Relaxed structures: amorphous Si50Li30B20 oxide

A learned potential made each cell by melting and quenching, and DFT then relaxed it at 0 K.

A cell of the glass, with its volume free (B8Li12O58Si20), relaxed in r2SCAN+rVV10:
98
Lattice="10.7134 0 0 0 10.7134 0 0 0 10.7134" pbc="T T T"
Li 0.283 10.012 0.054
O 5.73 0.501 0.22
Li 8.688 8.409 0.226
O 8.261 10.392 0.243
O 0.276 1.148 0.416
O 1.146 3.57 0.367
Si 7.838 3.96 0.358
O 2.261 9.857 0.424
Li 9.116 1.218 0.707
Si 5.607 2.064 0.668
Si 1.387 5.113 0.688
O 7.055 5.121 1.12
O 8.874 3.172 1.401
O 0.123 5.826 1.46
Li 3.888 7.313 1.499
B 6.788 6.477 1.563
O 1.712 7.881 1.608
O 7.795 7.381 1.684
O 2.628 5.168 1.792
B 2.14 9.25 1.792
O 5.529 6.717 1.959
Li 1.081 1.319 2.114
O 5.624 2.448 2.195
Si 0.704 6.977 2.442
Li 6.287 8.543 2.411
O 3.441 9.164 2.399
O 1.044 10.039 2.489
Li 5.706 4.371 2.605
Si 9.177 3.339 3.006
O 10.305 7.94 3.146
B 4.199 10.095 3.098
O 0.064 2.867 3.245
B 2.57 5.368 3.173
O 5.509 10.088 3.206
Li 8.538 6.834 3.396
Li 6.042 1.222 3.509
O 8.948 4.777 3.594
O 1.514 6.166 3.638
Si 0.042 9.456 3.644
O 3.382 0.392 3.676
O 8.37 2.079 3.781
O 9.482 10.422 3.875
O 3.516 4.853 3.971
O 6.112 4.69 4.447
O 2.108 2.36 4.731
Li 10.324 5.687 4.677
Si 9.026 0.983 4.813
Si 0.573 2.828 4.836
Si 3.155 1.177 5.031
O 0.828 9.283 5.026
Si 4.721 4.995 5.096
Li 7.797 5.15 5.12
O 8.764 6.808 5.311
O 10.367 1.637 5.485
O 0.437 4.237 5.535
O 4.539 1.799 5.608
O 4.584 6.484 5.722
O 7.983 0.586 5.983
O 3.097 8.557 6.105
O 2.477 0.293 6.237
B 9.571 7.147 6.323
Si 1.811 9.5 6.271
O 4.397 4.031 6.405
O 0.029 6.392 6.548
B 4.44 2.712 6.652
B 0.089 4.972 6.837
Si 3.884 7.362 6.841
O 9.394 8.284 7.1
O 9.491 4.483 7.239
Si 8.183 0.764 7.622
O 1.052 9.398 7.677
O 1.11 4.641 7.795
O 2.83 6.655 7.812
O 5.041 7.939 7.843
O 4.247 2.182 7.919
O 8.154 2.366 7.887
O 9.555 0.005 8.004
Li 2.9 0.55 8.137
Si 10.178 9.192 8.194
O 6.98 0.187 8.546
Si 9.155 3.51 8.455
Si 2.198 5.439 8.625
O 3.379 4.404 9.042
O 10.38 2.651 9.053
O 3.773 9.934 9.188
O 2.145 1.958 9.29
Si 3.541 2.836 9.256
Si 4.886 8.647 9.259
O 8.594 4.398 9.712
O 10.169 8.731 9.702
O 6.301 8.903 9.951
Si 0.766 2.289 10.144
O 1.66 5.965 10.069
Si 6.919 10.435 10.132
B 3.161 9.324 10.31
O 3.828 8.085 10.428
O 4.252 2.584 10.647
O 6.854 2.775 10.582

A cell of the glass, with its volume free (B8Li12O58Si20), relaxed in r2SCAN+rVV10:
98
Lattice="10.7361 0 0 0 10.7361 0 0 0 10.7361" pbc="T T T"
O 5.766 4.909 0.23
O 3.957 8.093 0.355
Li 8.398 8.67 0.371
Li 5.22 9.775 0.436
Li 3.215 1.58 0.459
Si 9.037 5.421 0.47
Si 8.698 2.362 0.574
O 1.499 8.787 0.64
O 2.519 3.825 0.728
O 8.428 3.933 0.909
O 10.005 10.002 0.984
O 7.386 1.56 1.068
O 3.559 10.551 1.066
O 6.887 9.683 1.191
Si 2.967 9.094 1.262
O 9.997 1.877 1.435
Li 6.568 4.1 1.703
B 2.012 3.547 1.902
O 9.234 6.287 1.86
Si 7.212 0.224 2.049
Si 10.025 0.385 2.125
O 2.275 2.311 2.526
O 1.161 4.434 2.577
O 3.091 8.454 2.75
O 8.631 0.157 2.905
O 0.572 0.343 3.097
O 6.192 0.76 3.216
O 7.094 5.51 3.255
Si 8.69 5.877 3.332
O 6.566 3.088 3.445
Si 1.468 1.545 3.701
O 9.449 4.454 3.694
B 6.703 1.814 3.928
Si 0.29 4.204 3.904
Si 3.452 8.198 4.283
O 0.49 2.664 4.448
Si 6.592 4.44 4.424
O 9.025 6.962 4.463
O 5.07 8.269 4.559
O 2.836 6.765 4.739
O 2.431 0.958 4.819
O 5.017 4.535 4.788
O 7.412 1.699 5.096
O 0.628 5.272 5.077
O 2.721 9.34 5.17
O 7.058 9.938 5.461
B 2.78 10.627 5.591
O 7.473 4.535 5.701
Si 2.038 5.769 5.725
O 9.584 0.236 5.77
Si 6.095 8.673 5.76
Si 7.957 0.439 5.94
O 2.787 4.334 5.938
Li 9.307 4.538 6.081
Si 8.75 7.289 6.061
Si 4.377 4.243 6.238
O 7.113 7.492 6.169
O 9.557 8.67 6.333
Li 10.556 1.998 6.484
B 10.115 9.888 6.516
O 3.236 0.194 6.832
O 4.761 2.845 6.954
O 5.17 9.069 7.012
O 9.2 6.179 7.109
O 1.815 6.511 7.142
O 4.647 5.551 7.172
O 0.366 10.114 7.403
O 7.906 0.783 7.535
O 9.093 3.215 7.484
Li 7.757 4.92 7.479
Si 4.236 10.108 7.796
O 0.829 1.669 8.048
B 5.331 6.026 8.235
Si 8.164 2.204 8.318
B 0.664 0.384 8.369
O 5.153 0.533 8.447
Si 5.122 2.184 8.444
B 1.922 5.864 8.365
Li 2.278 2.836 8.519
O 1.594 4.606 8.615
O 6.657 2.673 8.733
O 6.437 5.402 8.717
Li 10.559 3.756 8.802
O 3.375 9.216 8.838
Li 9.824 6.774 8.86
O 4.917 7.116 8.924
O 2.38 6.68 9.436
O 4.002 2.617 9.484
Si 3.587 7.766 9.552
O 8.968 2.063 9.748
O 0.763 10.636 9.661
O 9.983 8.305 9.873
B 6.604 5.483 10.138
O 10.259 5.231 10.229
O 7.784 6.163 10.465
Si 0.224 9.356 10.529
Li 4.128 4.104 10.606
Li 1.4 5.129 10.562

A cell of the glass, with its volume free (B8Li12O58Si20), relaxed in r2SCAN+rVV10:
98
Lattice="10.5218 0 0 0 10.5218 0 0 0 10.5218" pbc="T T T"
O 8.306 2.599 0.085
Li 1.257 2.767 0.141
O 4.889 7.606 0.075
Si 2.479 0.235 0.239
B 2.732 5.348 0.211
O 2.583 6.722 0.269
O 0.896 0.618 0.356
O 2.668 9.178 0.364
O 6.687 9.659 0.374
Li 0.709 7.415 0.5
O 3.991 4.819 0.582
O 10.071 9.168 0.896
Li 0.237 4.791 1.122
O 8.743 5.018 1.084
Si 3.573 7.952 1.08
B 10.454 10.427 1.088
Si 7.994 3.635 1.32
O 6.385 3.782 1.255
O 3.163 1.106 1.445
Si 4.949 4.303 1.749
Si 5.882 9.934 1.772
O 5.533 0.998 1.874
B 4.343 1.642 1.914
O 0.579 3.016 1.912
O 4.595 9.035 2.004
O 9.846 0.635 2.133
O 0.56 6.307 2.227
Li 9.178 6.394 2.269
O 4.224 2.949 2.368
O 2.957 7.468 2.571
Li 8.978 9.555 2.583
Si 10.001 2.173 2.709
O 8.523 2.869 2.653
Li 2.265 3.107 2.763
O 5.285 5.518 2.768
O 7.031 9.49 2.823
O 7.302 6.781 3.041
Si 1.842 6.454 3.186
O 2.627 4.985 3.491
B 6.438 5.746 3.451
Si 7.089 8.221 3.876
Li 4.414 9.045 4.227
O 10.365 2.026 4.291
O 8.683 8.545 4.253
O 6.914 4.93 4.437
O 4.712 0.274 4.724
O 1.44 6.965 4.678
O 5.933 8.049 4.894
O 2.196 2.939 4.983
Si 3.105 4.351 4.966
Li 8.771 5.177 5.049
O 4.645 4.064 5.071
O 0.167 4.593 5.061
Si 0.595 3.026 5.304
O 6.309 2.314 5.646
Si 6.26 3.943 5.656
Si 9.428 8.267 5.666
O 9.786 6.707 5.76
O 0.143 9.296 5.779
Si 5.452 0.953 5.922
Si 0.836 5.946 5.859
O 2.439 5.248 6.141
O 8.09 3.908 6.222
O 6.545 10.462 6.689
O 0.018 2.765 6.814
O 8.364 8.518 6.843
O 2.019 0.317 6.92
O 5.894 4.871 6.999
Si 1.053 9.53 7.113
O 4.446 1.382 7.194
O 2.061 8.21 7.194
Si 9.116 3.42 7.331
O 0.673 5.864 7.548
Si 7.162 9.283 7.546
B 3.273 8.246 7.799
Si 3.342 0.449 7.858
Li 2.485 5.57 8.065
O 3.894 9.434 8.074
O 8.492 2.129 8.152
O 3.883 7.061 8.193
Li 9.507 0.529 8.311
B 6.145 4.755 8.303
O 6.205 8.242 8.29
O 9.345 4.639 8.422
O 0.168 9.695 8.401
B 10.172 5.815 8.478
O 6.423 3.564 8.897
O 7.936 9.933 8.907
Si 5.268 7.224 9.096
O 6.132 5.838 9.16
Si 7.365 2.367 9.315
O 2.971 0.936 9.377
O 9.905 6.723 9.422
Li 9.657 8.64 9.505
O 6.425 1.088 9.589
B 7 10.397 9.832
Li 8.315 5.77 9.934
O 1.761 4.547 10.272

A cell of the glass, with its volume free (B8Li12O58Si20), relaxed in r2SCAN+rVV10:
98
Lattice="10.4795 0 0 0 10.4795 0 0 0 10.4795" pbc="T T T"
B 8.998 0.649 0.368
O 1.238 2.77 0.374
Li 7.855 3.573 0.526
O 1.266 5.721 0.458
O 3.69 6.563 0.451
Li 1.875 9.627 0.603
O 9.114 2.079 0.674
O 7.753 0.145 0.953
Si 10.233 5.866 0.954
O 10.149 10.438 1.029
O 3.346 1.391 1.133
Si 4.484 7.84 1.064
Si 10.388 2.878 1.248
O 9.684 4.355 1.165
Li 4.783 4.588 1.185
Li 7.383 8.744 1.615
O 6.381 3.626 1.702
O 5.642 7.185 2.047
O 3.515 8.816 1.953
Li 4.491 0.055 2.116
B 7.044 0.465 2.098
O 3.397 3.493 2.212
B 3.623 2.101 2.295
O 10.166 6.578 2.393
Si 10.292 9.855 2.507
O 1.281 9.222 2.589
O 6.212 9.988 2.551
O 7.216 1.65 2.843
O 0.278 2.627 2.84
B 6.65 2.918 2.792
O 8.996 8.912 2.883
O 4.111 5.45 3.127
O 4.166 1.484 3.314
B 3.521 4.249 3.346
Si 2.683 8.56 3.449
Si 5.063 6.689 3.537
O 10.179 0.483 3.741
O 1.95 7.1 3.693
Si 0.394 6.74 3.823
B 0.189 1.758 3.877
O 6.397 3.436 4.122
O 4.282 7.96 4.126
B 8.847 8.518 4.242
O 8.501 5.052 4.441
Li 5.894 9.415 4.362
O 3.113 3.772 4.543
O 6.205 6.123 4.509
O 0.348 5.363 4.697
O 9.988 7.807 4.726
O 2.525 9.569 4.738
Li 5.059 1.838 4.872
Si 6.969 4.746 4.899
O 7.824 8.874 4.98
B 9.654 4.807 5.114
O 0.548 2.045 5.175
Li 7.637 0.353 5.308
O 5.817 0.349 5.753
Li 10.42 0.158 5.892
Si 3.188 3.948 6.135
O 9.645 3.982 6.202
Si 2.467 9.226 6.338
Si 0.381 2.956 6.53
O 6.882 4.459 6.477
O 3.847 5.365 6.481
O 2.587 7.604 6.583
O 4.164 2.794 6.737
O 8.743 0.324 6.789
O 1.742 3.751 6.8
Li 0.078 7.832 6.808
O 1.02 9.565 6.913
Li 8.067 8.924 6.971
O 3.725 9.897 7.101
Si 5.251 10.44 7.185
Si 3.423 6.562 7.476
O 10.447 2.041 7.772
O 9.042 7.349 7.756
O 6.207 9.278 7.89
Si 7.19 3.931 7.977
Si 8.994 1.27 8.053
O 7.916 2.507 8.105
O 4.76 7.169 8.133
O 5.267 1.127 8.324
Si 4.613 2.593 8.323
O 5.726 3.728 8.692
O 2.512 5.946 8.656
O 8.034 5.012 8.838
Li 1.041 9.635 8.837
Si 5.758 8.131 8.944
Si 8.428 6.613 9.009
O 9.054 0.424 9.419
O 3.393 2.766 9.352
O 7.031 7.326 9.483
O 1.967 0.453 9.666
O 1.753 8.171 9.923
Si 2.245 6.69 10.085
Si 2.431 1.798 10.283
O 5.095 8.716 10.325
O 9.297 6.653 10.396

A cell of the glass, with its volume free (B8Li12O58Si20), relaxed in r2SCAN+rVV10:
98
Lattice="10.8286 0 0 0 10.8286 0 0 0 10.8286" pbc="T T T"
O 8.513 2.189 0.234
Si 7.262 3.188 0.16
O 6.029 8.245 0.366
O 3.123 0.031 0.624
O 2.658 5.022 0.614
Si 9.967 1.891 0.837
O 5.759 5.695 1.008
Si 9.436 9.995 1.366
O 10.561 3.202 1.552
O 0.974 6.811 1.574
O 6.947 3.77 1.686
Si 6.384 9.133 1.671
O 7.928 9.534 1.66
O 5.484 10.46 1.747
O 9.725 0.672 1.905
B 6.537 5.061 1.927
Si 2.121 5.718 1.965
Si 3.884 10.606 2.007
O 10.428 9.005 2.131
Si 0.245 7.685 2.727
O 3.389 9.213 2.667
O 3.255 6.546 2.833
Si 0.565 3.262 2.929
O 1.586 1.996 2.981
O 1.47 4.607 2.95
O 6.056 8.227 2.986
O 3.705 0.976 3.07
O 6.878 5.676 3.106
O 9.971 6.758 3.446
B 2.804 1.852 3.588
Si 2.969 7.975 3.593
O 1.366 8.083 3.835
Si 6.567 7.045 3.937
O 10.305 3.132 4.123
Li 6.964 2.232 4.229
O 3.156 2.615 4.664
O 7.881 7.614 4.736
Si 9.278 6.747 4.896
O 5.478 6.597 5.047
O 6.002 0.913 5.074
O 3.623 8.07 5.079
O 8.801 5.273 5.226
Li 5.211 4.646 5.256
O 6.794 3.57 5.554
Si 10.6 2.903 5.715
B 5.956 10.642 5.672
B 4.519 7.298 5.841
O 0.171 1.367 5.984
Si 2.654 3.422 5.996
O 1.066 3.857 5.98
O 10.183 7.367 6.045
Si 8.055 4.262 6.244
O 3.584 4.692 6.194
Li 7.875 9.029 6.22
O 8.782 10.621 6.187
O 5.966 9.556 6.327
Li 2.566 9.399 6.393
O 0.516 9.69 6.467
O 9.279 3.234 6.603
Si 10.254 0.083 6.662
Li 5.912 2.208 6.663
O 3.424 0.156 6.873
Si 0.306 8.181 7.113
O 4.498 7.171 7.151
O 2.703 2.436 7.28
Li 2.533 5.911 7.299
O 1.754 7.609 7.36
O 7.584 5.115 7.55
B 3.084 1.159 7.65
Li 4.706 5.003 7.896
Li 6.002 8.092 7.937
Li 4.973 10.505 7.991
Li 7.872 10.757 8.021
O 7.831 8.598 8.116
O 5.242 3.193 8.237
O 10.157 0.358 8.292
O 6.316 1.069 8.294
O 10.201 8.329 8.425
Li 3.269 7.874 8.579
B 8.881 7.939 8.615
B 5.867 2.201 8.914
Li 3.394 3.148 9.005
O 3.16 1.124 9.077
O 3.072 5.062 9.066
Si 7.605 5.647 9.07
O 6.141 6.375 9.325
O 8.763 6.729 9.317
O 4.011 9.444 9.271
O 1.419 10.071 9.621
Si 10.817 10.809 9.71
Si 2.994 10.504 9.863
O 7.77 4.457 10.122
O 6.038 2.407 10.331
B 3.15 5.594 10.269
O 0.162 1.394 10.52
O 3.84 6.832 10.461
O 9.727 9.964 10.6
Si 5.431 6.829 10.733

A cell of the glass, with its volume free (B8Li12O58Si20), relaxed in r2SCAN+rVV10:
98
Lattice="10.503 0 0 0 10.503 0 0 0 10.503" pbc="T T T"
B 3.375 0.331 0.04
O 1.994 0.676 0.055
O 9.676 6.15 0.203
O 4.268 1.523 0.47
Li 2.996 4.585 0.54
Si 0.691 6.35 0.793
B 7.782 8.756 0.797
O 8.187 3.055 0.946
O 3.588 9.667 0.899
O 1.8 3.148 1.043
O 6.648 9.47 1.1
Si 9.339 2.017 1.203
O 0.878 7.81 1.45
O 8.81 0.537 1.63
Li 7.282 4.476 1.584
O 8.856 8.716 1.657
O 1.258 5.282 1.845
Si 4.547 1.794 2.046
B 9.395 9.909 2.058
O 6.002 1.15 2.414
O 10.48 2.256 2.374
Si 0.839 3.73 2.407
Si 3.519 9.735 2.488
Si 6.306 10.082 2.576
O 4.527 3.285 2.734
O 0.033 9.875 2.833
O 3.43 0.857 2.86
Si 0.873 8.465 2.919
O 9.952 4.456 3.063
O 4.963 9.304 3.091
O 2.396 8.892 3.271
O 7.504 4.753 3.726
O 7.416 9.733 3.699
Li 0.732 1.076 3.844
O 1.761 3.492 3.771
O 7.138 7.076 3.82
O 0.232 7.488 4.021
B 4.548 3.433 4.118
Si 8.983 4.315 4.302
B 6.999 5.847 4.471
O 3.947 4.539 4.713
Si 7.264 8.444 4.677
Li 3.65 0.86 4.786
O 4.995 2.399 4.876
Si 2.343 4.297 5.042
O 8.931 2.918 5.117
O 1.97 0.74 5.282
O 1.708 5.769 5.258
Si 0.285 6.526 5.322
O 9.524 5.484 5.372
O 5.94 8.596 5.581
O 6.556 5.682 5.704
O 8.51 8.376 5.68
O 0.098 9.977 5.815
B 1.345 0.018 6.179
O 5.025 0.55 6.161
B 5.132 1.962 6.242
O 2.254 3.461 6.411
Li 4.819 5.729 6.361
Si 9.757 8.859 6.596
O 8.217 0.922 6.746
Si 8.935 2.388 6.691
O 0.188 7.482 6.664
Si 5.417 9.591 6.73
O 0.01 2.239 7.119
O 4.08 8.853 7.229
O 5.246 2.699 7.302
Li 6.479 4.153 7.274
Li 7.015 6.701 7.281
Li 9.181 4.97 7.409
O 1.795 10.165 7.461
Si 1.118 3.355 7.605
O 8.184 3.422 7.647
O 0.465 4.767 7.848
O 6.556 9.66 7.868
O 9.193 9.386 8.014
Si 7.973 0.001 8.097
O 5.594 5.725 8.094
O 8.566 6.39 8.336
Si 3.004 9.492 8.267
Li 0.289 6.474 8.409
O 1.918 2.761 8.924
Li 4.344 2.77 9.061
O 2.426 8.227 9.108
O 3.868 0.012 9.2
O 7.718 0.801 9.423
Li 8.051 2.672 9.499
Si 5.321 5.604 9.663
B 2.902 7.129 9.764
Li 5.982 0.061 9.901
Si 8.256 6.518 9.875
O 4.208 6.842 10.03
O 1.85 6.242 10.109
O 4.651 4.268 10.201
O 7.821 8.063 10.161
O 10.246 1.99 10.314
Si 1.36 2.129 10.336
O 6.879 5.731 10.427
